Relaxed point defects in Bi4TeW2O15 (P1)

Each is one defect in a periodic cell, named by the atoms that it adds and removes. Nearby atoms may have rearranged, and its site needn't be the most stable one. Unless it was free, the lattice is the bulk crystal's, which may come from another functional.

One O vacancy (Bi32O119Te8W16), relaxed in r2SCAN+U:
175
Lattice="1.0981 -0.1458 -10.6712 3.0536 10.3799 -16.0052 20.0526 -5.3281 -0.2379" pbc="T T T"
O 18.04 5.664 -25.15
Bi 8.517 8.408 -24.848
O 22.386 4.889 -24.686
O 11.995 7.416 -24.167
W 13.894 7.606 -24.124
W 21.833 3.834 -23.358
O 20.083 4.487 -23.27
O 9.463 6.797 -23.308
O 3.504 8.612 -22.553
O 17.77 5.794 -22.476
O 13.883 6.536 -22.45
W 5.393 8.759 -22.277
Bi 10.779 7.9 -21.966
O 7.235 8.826 -22.019
O 21.239 2.819 -21.624
O 11.457 5.622 -21.477
Te 13.257 5.02 -21.432
O 15.046 4.441 -21.222
Bi 18.725 4.36 -21.117
O 5.35 7.209 -21.091
O 9.224 6.925 -20.651
O 12.614 3.515 -20.336
O 17.095 3.116 -19.829
O 17.48 5.755 -19.825
O 13.512 6.017 -19.755
O 2.986 6.749 -19.843
Te 4.741 6.124 -19.621
Bi 7.965 8.483 -19.554
O 6.527 5.538 -19.39
O 21.828 4.963 -19.35
Bi 10.202 5.528 -19.26
O 20.876 2.424 -18.965
W 13.338 7.667 -18.785
Bi 15.839 4.528 -18.711
O 11.437 7.514 -18.703
O 14.526 2.565 -18.626
Bi 18.058 1.567 -18.461
O 5.14 7.578 -18.409
O 4.183 5.013 -18.132
W 21.279 3.909 -18.021
O 8.525 4.245 -17.976
O 8.893 6.886 -17.973
O 19.528 4.563 -17.924
O 12.4 3.977 -17.658
O 23.002 3.356 -17.457
O 16.503 0.555 -17.154
O 12.783 1.314 -17.196
O 16.83 3.208 -17.151
O 17.225 5.867 -17.138
O 13.362 6.542 -17.101
W 4.139 3.534 -16.945
W 4.838 8.836 -16.946
Bi 7.298 5.738 -16.837
O 20.948 0.201 -16.678
O 5.973 3.604 -16.692
O 6.685 8.907 -16.712
Bi 9.453 2.836 -16.618
Bi 10.252 7.965 -16.617
O 20.689 2.892 -16.287
O 10.907 5.61 -16.182
Te 12.722 5.06 -16.099
Bi 15.263 2.119 -16.044
O 14.496 4.457 -15.873
Bi 17.471 -0.866 -15.798
Bi 18.183 4.438 -15.795
O 4.812 7.283 -15.758
O 3.828 4.698 -15.47
W 20.655 1.344 -15.353
O 18.812 1.19 -15.324
O 8.011 1.659 -15.316
O 8.28 4.316 -15.348
O 8.649 6.96 -15.312
O 12.099 3.57 -14.958
O 16.207 0.519 -14.484
O 16.509 3.167 -14.48
O 12.972 6.128 -14.477
O 2.444 6.823 -14.507
O 12.375 0.93 -14.39
Te 4.199 6.196 -14.289
Bi 6.706 3.254 -14.203
O 5.982 5.595 -14.065
O 20.574 -0.262 -14.014
Bi 9.667 5.594 -13.913
Bi 8.848 0.26 -13.797
O 19.636 -2.807 -13.626
O 20.333 2.493 -13.629
Bi 14.596 -0.685 -13.354
O 10.22 2.341 -13.407
W 12.091 2.455 -13.419
Bi 15.304 4.628 -13.354
Bi 17.494 1.641 -13.114
O 3.892 2.359 -13.072
O 4.603 7.645 -13.072
O 13.936 2.675 -13.049
O 3.644 5.083 -12.796
W 20.017 -1.317 -12.687
O 7.964 4.297 -12.658
O 18.266 -0.677 -12.603
O 7.656 1.647 -12.629
O 11.139 -1.213 -12.358
O 11.796 4.129 -12.307
O 21.748 -1.863 -12.115
O 15.566 -2.01 -11.817
O 15.939 0.638 -11.816
O 12.1 1.377 -11.752
O 16.291 3.297 -11.81
W 3.575 3.608 -11.61
Bi 6.023 0.451 -11.487
Bi 6.752 5.755 -11.513
O 20.387 0.272 -11.343
Bi 8.987 2.822 -11.281
O 5.425 3.683 -11.333
O 19.436 -2.335 -10.952
O 9.662 0.409 -10.868
Te 11.464 -0.157 -10.783
Bi 13.992 -3.127 -10.716
Bi 14.677 2.222 -10.726
O 13.239 -0.747 -10.575
Bi 16.905 -0.789 -10.455
O 3.546 2.057 -10.426
O 2.587 -0.53 -10.138
O 3.278 4.772 -10.131
O 17.566 -4.042 -9.984
W 19.409 -3.883 -10.018
O 7.007 -0.884 -9.987
O 18.257 1.274 -9.988
W 20.102 1.419 -10.018
O 7.397 1.767 -9.997
O 7.72 4.429 -9.976
O 10.848 -1.699 -9.693
O 15.276 -2.054 -9.158
O 11.728 0.917 -9.153
O 1.193 1.593 -9.171
O 15.672 0.583 -9.137
Te 2.949 0.971 -8.95
Bi 6.144 3.344 -8.89
O 20.016 -0.185 -8.679
O 4.734 0.393 -8.737
Bi 8.361 0.363 -8.652
O 19.078 -2.733 -8.296
O 9.685 2.383 -8.155
W 11.552 2.526 -8.125
Bi 14.071 -0.608 -8.033
O 12.684 -2.685 -7.855
Bi 16.265 -3.598 -7.785
O 3.338 2.428 -7.74
O 2.395 -0.149 -7.466
W 19.479 -1.248 -7.35
O 6.736 -0.913 -7.321
O 7.141 1.715 -7.283
O 17.721 -0.603 -7.244
O 10.568 -1.169 -7.11
O 21.197 -1.794 -6.788
O 15.017 -1.937 -6.479
Bi 5.536 0.546 -6.168
O 19.149 -4.954 -6.008
O 18.893 -2.26 -5.613
Te 10.871 -0.026 -5.501
Bi 13.452 -3.051 -5.376
O 12.6 -0.681 -5.238
O 2.996 2.133 -5.087
O 2.037 -0.456 -4.8
W 18.859 -3.809 -4.683
O 17.018 -3.95 -4.65
O 6.497 -0.798 -4.635
O 10.236 -1.752 -4.316
O 14.701 -1.974 -3.822
O 0.644 1.668 -3.832
Te 2.399 1.045 -3.616
O 4.182 0.465 -3.383
O 12.123 -2.586 -2.464
Bi 15.702 -3.514 -2.449
O 1.834 -0.067 -2.128
O 6.202 -0.827 -1.985
O 18.602 -4.881 -0.673
